Relaxed structures: P63/mmc Hf(0001) on P63/mmc Ru(0001)

7 cells of Hf(0001) on 9 of Ru(0001), with [1-540] along [11-20]; the film is strained by −3.8% and −3.8% in the plane and +1.5% along its normal. The learned potential PET-MAD placed the film on the substrate, for up to three pairs of terminations. DFT then relaxed up to 6 Å on each side of the interface, with the rest of the substrate held and the rest of the film rigid, and the same atoms of each slab alone.

The interface (Hf35Ru54), relaxed in r2SCAN+rVV10:
89
Lattice="8.0975 0 0 -4.0488 7.0126 0 0 0 38.4" pbc="T T F"
Ru 0.001 1.557 7.666
Ru 2.7 1.557 7.666
Ru 5.399 1.557 7.666
Ru -1.349 3.895 7.666
Ru 1.35 3.895 7.666
Ru 4.05 3.895 7.666
Ru -2.698 6.232 7.666
Ru 0.001 6.232 7.666
Ru 2.7 6.232 7.666
Ru 1.35 0.779 9.718
Ru 4.049 0.779 9.718
Ru 6.748 0.779 9.718
Ru 0 3.117 9.718
Ru 2.699 3.117 9.718
Ru 5.399 3.117 9.718
Ru -1.349 5.455 9.718
Ru 1.35 5.455 9.718
Ru 4.049 5.455 9.718
Ru -0.001 1.557 11.87
Ru 2.699 1.557 11.87
Ru 5.398 1.557 11.87
Ru -1.35 3.895 11.87
Ru 1.349 3.895 11.87
Ru 4.048 3.895 11.87
Ru -2.7 6.232 11.87
Ru -0.001 6.232 11.87
Ru 2.699 6.232 11.87
Ru 1.373 0.769 14.033
Ru 4.065 0.764 14.03
Ru 6.777 0.762 14.032
Ru 0.02 3.098 14.031
Ru 2.716 3.103 14.02
Ru 5.425 3.095 14.024
Ru -1.324 5.434 14.029
Ru 1.375 5.444 14.026
Ru 4.081 5.446 14.029
Ru 5.42 1.525 16.12
Ru 2.713 1.562 16.124
Ru -1.348 3.878 16.127
Ru 1.336 3.889 16.118
Ru 4.06 3.884 16.109
Ru -2.668 6.247 16.124
Ru 0.013 6.224 16.133
Ru 2.727 6.218 16.126
Ru 0.016 1.551 16.151
Ru 5.351 3.046 18.199
Ru 2.679 3.198 18.199
Ru 4.174 5.409 18.208
Ru 6.785 0.725 18.275
Ru 1.396 0.802 18.286
Ru 4.016 0.773 18.255
Ru -0.021 3.125 18.276
Ru -1.296 5.405 18.255
Ru 1.38 5.488 18.253
Hf 5.215 0.585 20.596
Hf -0.002 1.544 20.6
Hf 2.912 2.489 20.63
Hf 5.835 3.621 20.632
Hf 0.595 4.53 20.607
Hf 3.395 5.573 20.616
Hf -1.756 6.559 20.602
Hf 6.376 1.887 23.137
Hf 1.174 2.876 23.141
Hf 4.059 3.892 23.119
Hf -3.457 6.884 23.138
Hf 3.476 0.874 23.166
Hf -1.125 4.887 23.171
Hf 1.748 5.907 23.162
Hf 5.209 0.554 25.758
Hf 0.004 1.556 25.758
Hf 2.896 2.558 25.758
Hf 5.788 3.559 25.758
Hf 0.582 4.561 25.758
Hf 3.474 5.563 25.758
Hf -1.731 6.565 25.758
Hf 3.473 0.883 28.349
Hf 6.365 1.884 28.349
Hf 1.159 2.886 28.349
Hf 4.051 3.888 28.349
Hf -1.154 4.89 28.349
Hf 1.738 5.892 28.349
Hf -3.468 6.893 28.349
Hf 5.21 0.547 30.826
Hf 0.005 1.549 30.826
Hf 2.897 2.551 30.826
Hf 5.789 3.553 30.826
Hf 0.583 4.554 30.826
Hf 3.475 5.556 30.826
Hf -1.73 6.558 30.826

The strained slab of P63/mmc Hf(0001) alone (Hf35), relaxed in r2SCAN+rVV10:
35
Lattice="8.0975 0 0 -4.0488 7.0126 0 0 0 24" pbc="T T F"
Hf 5.179 0.581 6.93
Hf -0.026 1.584 6.931
Hf 2.866 2.585 6.931
Hf 5.758 3.587 6.93
Hf 0.552 4.589 6.929
Hf 3.444 5.59 6.931
Hf -1.761 6.592 6.929
Hf 3.468 0.921 9.358
Hf 6.36 1.923 9.359
Hf 1.154 2.925 9.359
Hf 4.046 3.926 9.359
Hf -1.159 4.928 9.358
Hf 1.733 5.93 9.359
Hf -3.473 6.932 9.358
Hf 5.206 0.551 12.001
Hf 0 1.553 12.001
Hf 2.892 2.555 12.001
Hf 5.784 3.557 12.001
Hf 0.579 4.559 12.001
Hf 3.47 5.56 12.001
Hf -1.735 6.562 12.001
Hf 3.469 0.88 14.593
Hf 6.361 1.882 14.593
Hf 1.155 2.884 14.593
Hf 4.047 3.885 14.593
Hf -1.158 4.887 14.593
Hf 1.734 5.889 14.593
Hf -3.472 6.891 14.593
Hf 5.207 0.545 17.07
Hf 0.001 1.546 17.07
Hf 2.893 2.548 17.07
Hf 5.785 3.55 17.07
Hf 0.579 4.552 17.07
Hf 3.472 5.554 17.07
Hf -1.734 6.556 17.07
